Relaxed crystal structures

LiGdHg14Be4Se20 (P1), relaxed in r2SCAN+rVV10:
{"group": "P1", "cell": {"a": 9.331, "b": 9.322, "c": 11.926, "alpha": 89.85, "beta": 90.07, "gamma": 89.56}, "sites": [["Gd", "1a", 0.1133, 0.2852, 0.2548], ["Li", "1a", 0.2055, 0.6038, 0], ["Hg", "1a", 0.1193, 0.2864, 0.7537], ["Hg", "1a", 0.9121, 0.7089, 0.2421], ["Hg", "1a", 0.9094, 0.7033, 0.7542], ["Hg", "1a", 0.3003, 0.8867, 0.2417], ["Hg", "1a", 0.2849, 0.895, 0.7635], ["Hg", "1a", 0.7157, 0.0951, 0.2462], ["Hg", "1a", 0.7197, 0.0923, 0.7477], ["Hg", "1a", 0.5971, 0.7979, 0.4964], ["Hg", "1a", 0.591, 0.7863, 1.0011], ["Hg", "1a", 0.3907, 0.2154, 0.5044], ["Hg", "1a", 0.4048, 0.2289, 0.9909], ["Hg", "1a", 0.7859, 0.3977, -0.0012], ["Hg", "1a", 0.7717, 0.4182, 0.505], ["Hg", "1a", 0.205, 0.6235, 0.5131], ["Be", "1a", -0.0008, -0.0019, -0.0077], ["Be", "1a", -0.0042, 0.0014, 0.5011], ["Be", "1a", 0.5068, 0.5086, 0.2491], ["Be", "1a", 0.4983, 0.4978, 0.7508], ["Se", "1a", 0.0103, 0.4956, 0.1176], ["Se", "1a", -0.0005, 0.4926, 0.6231], ["Se", "1a", 0.4968, 0.0094, 0.371], ["Se", "1a", 0.5031, 0.0063, 0.8756], ["Se", "1a", 0.0878, 0.8288, 0.3888], ["Se", "1a", 0.0852, 0.8103, 0.9008], ["Se", "1a", 0.9056, 0.1846, 0.4005], ["Se", "1a", 0.9175, 0.1819, 0.89], ["Se", "1a", 0.8205, 0.9123, 0.1012], ["Se", "1a", 0.8236, 0.9055, 0.6059], ["Se", "1a", 0.185, 0.0809, 0.097], ["Se", "1a", 0.1794, 0.0787, 0.6081], ["Se", "1a", 0.5868, 0.3217, 0.1462], ["Se", "1a", 0.5826, 0.3164, 0.6459], ["Se", "1a", 0.4045, 0.6669, 0.1343], ["Se", "1a", 0.4204, 0.6855, 0.6455], ["Se", "1a", 0.3291, 0.4332, 0.3636], ["Se", "1a", 0.3152, 0.4349, 0.8589], ["Se", "1a", 0.6853, 0.5974, 0.3508], ["Se", "1a", 0.6795, 0.5857, 0.8551]]}

GdHg15Be4AsSe19 (P1), relaxed in r2SCAN+rVV10:
{"group": "P1", "cell": {"a": 9.351, "b": 9.247, "c": 11.903, "alpha": 87.88, "beta": 90.64, "gamma": 89.22}, "sites": [["Gd", "1a", 0.1651, 0.1815, 0.3104], ["As", "1a", 0.0232, 0.4314, 0.1641], ["Hg", "1a", 0.1818, 0.5413, 0.0145], ["Hg", "1a", 0.0925, 0.2681, 0.7472], ["Hg", "1a", 0.9576, 0.6732, 0.2418], ["Hg", "1a", 0.9037, 0.6954, 0.7504], ["Hg", "1a", 0.3227, 0.8851, 0.205], ["Hg", "1a", 0.2799, 0.8869, 0.7658], ["Hg", "1a", 0.716, 0.0912, 0.2427], ["Hg", "1a", 0.7205, 0.0729, 0.7524], ["Hg", "1a", 0.5821, 0.8018, 0.4785], ["Hg", "1a", 0.6223, 0.786, 0.9976], ["Hg", "1a", 0.4028, 0.2456, 0.5202], ["Hg", "1a", 0.4178, 0.2273, 0.9905], ["Hg", "1a", 0.8163, 0.4204, 0.0254], ["Hg", "1a", 0.7788, 0.4392, 0.5013], ["Hg", "1a", 0.2121, 0.6451, 0.5062], ["Be", "1a", -0.0046, -0.0092, 0.9932], ["Be", "1a", -0.0191, 0.0041, 0.5021], ["Be", "1a", 0.4999, 0.4996, 0.2547], ["Be", "1a", 0.5023, 0.5, 0.7513], ["Se", "1a", 0.0092, 0.5, 0.617], ["Se", "1a", 0.4721, 0.0279, 0.3622], ["Se", "1a", 0.4971, 0.0008, 0.8759], ["Se", "1a", 0.0883, 0.8536, 0.3804], ["Se", "1a", 0.0793, 0.8002, 0.901], ["Se", "1a", 0.8913, 0.1905, 0.4005], ["Se", "1a", 0.9063, 0.1784, 0.8937], ["Se", "1a", 0.8316, 0.9, 0.1129], ["Se", "1a", 0.8102, 0.9004, 0.6008], ["Se", "1a", 0.1781, 0.0879, 0.0908], ["Se", "1a", 0.1792, 0.0799, 0.5991], ["Se", "1a", 0.5825, 0.3221, 0.1472], ["Se", "1a", 0.6003, 0.3234, 0.6524], ["Se", "1a", 0.419, 0.6578, 0.1227], ["Se", "1a", 0.4245, 0.6927, 0.6455], ["Se", "1a", 0.3128, 0.437, 0.362], ["Se", "1a", 0.3107, 0.4176, 0.8425], ["Se", "1a", 0.6792, 0.6069, 0.3415], ["Se", "1a", 0.6844, 0.5739, 0.8607]]}

LiGdHg16Be2Se20 (P-4), relaxed in r2SCAN+rVV10:
{"group": "P-4", "cell": {"a": 9.533, "c": 12.062}, "sites": [["Gd", "1a", 0, 0, 0], ["Li", "1b", 0, 0, 0.5], ["Be", "2f", 0.5, 0.5, 0.2506], ["Hg", "4h", 0.1, 0.3098, 0.2583], ["Hg", "4h", 0.1129, 0.3018, 0.7379], ["Hg", "4h", 0.6029, 0.7854, 0.5055], ["Hg", "4h", 0.5884, 0.7818, 1.0001], ["Se", "2g", 0, 0.5, 0.1176], ["Se", "2g", 0, 0.5, 0.6144], ["Se", "4h", 0.2138, 0.1009, 0.1302], ["Se", "4h", 0.1946, 0.0901, 0.6161], ["Se", "4h", 0.59, 0.3266, 0.1446], ["Se", "4h", 0.5871, 0.3272, 0.6415]]}

LiGdHg16Be2Se20 (P-4), relaxed in HSEsol:
{"group": "P-4", "cell": {"a": 9.494, "c": 11.906}, "sites": [["Gd", "1a", 0, 0, 0], ["Li", "1b", 0, 0, 0.5], ["Be", "2f", 0.5, 0.5, 0.2501], ["Hg", "4h", 0.1021, 0.3078, 0.2597], ["Hg", "4h", 0.115, 0.3025, 0.7393], ["Hg", "4h", 0.6007, 0.7879, 0.5056], ["Hg", "4h", 0.5881, 0.7857, 0.0004], ["Se", "2g", 0, 0.5, 0.1202], ["Se", "2g", 0, 0.5, 0.6161], ["Se", "4h", 0.2137, 0.1008, 0.1309], ["Se", "4h", 0.1955, 0.0918, 0.6167], ["Se", "4h", 0.5911, 0.3273, 0.1425], ["Se", "4h", 0.5888, 0.328, 0.6406]]}

GdCuHg16Be2Se20 (P-4), relaxed in r2SCAN+rVV10:
{"group": "P-4", "cell": {"a": 9.513, "c": 12.054}, "sites": [["Gd", "1a", 0, 0, 0], ["Cu", "1b", 0, 0, 0.5], ["Be", "2f", 0.5, 0.5, 0.2508], ["Hg", "4h", 0.0998, 0.3046, 0.2596], ["Hg", "4h", 0.1138, 0.3021, 0.737], ["Hg", "4h", 0.6051, 0.7857, 0.506], ["Hg", "4h", 0.5841, 0.7842, 0.0001], ["Se", "2g", 0, 0.5, 0.1217], ["Se", "2g", 0, 0.5, 0.6129], ["Se", "4h", 0.2155, 0.0998, 0.1297], ["Se", "4h", 0.1863, 0.0876, 0.6116], ["Se", "4h", 0.5917, 0.3274, 0.1447], ["Se", "4h", 0.5862, 0.3263, 0.6414]]}

GdHg16Be3PSe19 (P1), relaxed in HSEsol:
{"group": "P1", "cell": {"a": 9.396, "b": 9.425, "c": 11.833, "alpha": 90.13, "beta": 90.46, "gamma": 90.32}, "sites": [["Gd", "1a", -0.0234, -0.0078, -0.0139], ["P", "1a", 0.1914, 0.0903, 0.1144], ["Be", "1a", -0.0015, -0.0002, 0.5017], ["Be", "1a", 0.4995, 0.4968, 0.2518], ["Be", "1a", 0.5023, 0.5013, 0.7485], ["Hg", "1a", 0.1093, 0.2762, 0.2409], ["Hg", "1a", 0.9021, 0.7046, 0.2673], ["Hg", "1a", 0.3106, 0.8991, 0.738], ["Hg", "1a", 0.7068, 0.1095, 0.7377], ["Hg", "1a", 0.117, 0.3104, 0.7376], ["Hg", "1a", 0.8965, 0.699, 0.7404], ["Hg", "1a", 0.2961, 0.9137, 0.2383], ["Hg", "1a", 0.6962, 0.1179, 0.2671], ["Hg", "1a", 0.6077, 0.7854, 0.4987], ["Hg", "1a", 0.3845, 0.2112, 0.497], ["Hg", "1a", 0.7854, 0.387, 0.4983], ["Hg", "1a", 0.2133, 0.6108, 0.49], ["Hg", "1a", 0.5742, 0.7864, 0.0017], ["Hg", "1a", 0.3834, 0.1969, 0.0065], ["Hg", "1a", 0.7758, 0.4247, 0.0079], ["Hg", "1a", 0.21, 0.5719, 0.006], ["Se", "1a", -0.0045, 0.5007, 0.1326], ["Se", "1a", 0.5079, 0.0035, 0.8732], ["Se", "1a", 0.0011, 0.503, 0.6101], ["Se", "1a", 0.4946, -0.0032, 0.385], ["Se", "1a", 0.7785, 0.899, 0.1357], ["Se", "1a", 0.1112, 0.7811, 0.871], ["Se", "1a", 0.9005, 0.2309, 0.8706], ["Se", "1a", 0.177, 0.086, 0.6117], ["Se", "1a", 0.8216, 0.9141, 0.6087], ["Se", "1a", 0.0925, 0.8297, 0.3923], ["Se", "1a", 0.9185, 0.1796, 0.3938], ["Se", "1a", 0.5836, 0.3216, 0.1432], ["Se", "1a", 0.4038, 0.6727, 0.1485], ["Se", "1a", 0.3324, 0.4057, 0.8582], ["Se", "1a", 0.6755, 0.5984, 0.855], ["Se", "1a", 0.5786, 0.3232, 0.6378], ["Se", "1a", 0.4177, 0.6746, 0.6376], ["Se", "1a", 0.3178, 0.4147, 0.3563], ["Se", "1a", 0.6783, 0.5803, 0.3605]]}

LiGdHg16Be2Se20 (P1), relaxed in r2SCAN+rVV10:
{"group": "P1", "cell": {"a": 9.549, "b": 9.549, "c": 12.032, "alpha": 89.95, "beta": 89.99, "gamma": 90.1}, "sites": [["Gd", "1a", -0.0021, 0.0027, -0.0006], ["Li", "1a", 0.1145, 0.3031, 0.2515], ["Be", "1a", 0.5016, 0.5, 0.2535], ["Be", "1a", 0.5003, 0.5006, 0.7511], ["Hg", "1a", -0.0105, 0.0102, 0.4948], ["Hg", "1a", 0.9031, 0.6823, 0.25], ["Hg", "1a", 0.313, 0.892, 0.7464], ["Hg", "1a", 0.6864, 0.1091, 0.7488], ["Hg", "1a", 0.1157, 0.3096, 0.7425], ["Hg", "1a", 0.8966, 0.692, 0.7415], ["Hg", "1a", 0.3067, 0.89, 0.2516], ["Hg", "1a", 0.6952, 0.1126, 0.2642], ["Hg", "1a", 0.5996, 0.781, 0.4991], ["Hg", "1a", 0.3908, 0.223, 0.4934], ["Hg", "1a", 0.7792, 0.3908, 0.4993], ["Hg", "1a", 0.2196, 0.5929, 0.4924], ["Hg", "1a", 0.591, 0.7831, 0.0005], ["Hg", "1a", 0.4026, 0.2171, 0.0077], ["Hg", "1a", 0.784, 0.4196, 0.0033], ["Hg", "1a", 0.2087, 0.5819, 0.0081], ["Se", "1a", 0.0027, 0.4813, 0.1254], ["Se", "1a", 0.4977, 0.0022, 0.8864], ["Se", "1a", 0.0005, 0.4986, 0.6118], ["Se", "1a", 0.4977, -0.0005, 0.3864], ["Se", "1a", 0.2043, 0.1042, 0.1347], ["Se", "1a", 0.7879, 0.8985, 0.1327], ["Se", "1a", 0.1026, 0.7853, 0.8741], ["Se", "1a", 0.8991, 0.2181, 0.8693], ["Se", "1a", 0.2041, 0.0939, 0.6231], ["Se", "1a", 0.7928, 0.905, 0.6256], ["Se", "1a", 0.0962, 0.798, 0.3784], ["Se", "1a", 0.9128, 0.2164, 0.3684], ["Se", "1a", 0.5895, 0.3273, 0.1447], ["Se", "1a", 0.4121, 0.6719, 0.1432], ["Se", "1a", 0.3285, 0.4122, 0.8597], ["Se", "1a", 0.6749, 0.5911, 0.8553], ["Se", "1a", 0.5798, 0.3262, 0.6411], ["Se", "1a", 0.4128, 0.6711, 0.6414], ["Se", "1a", 0.3207, 0.413, 0.3484], ["Se", "1a", 0.6769, 0.5856, 0.3582]]}
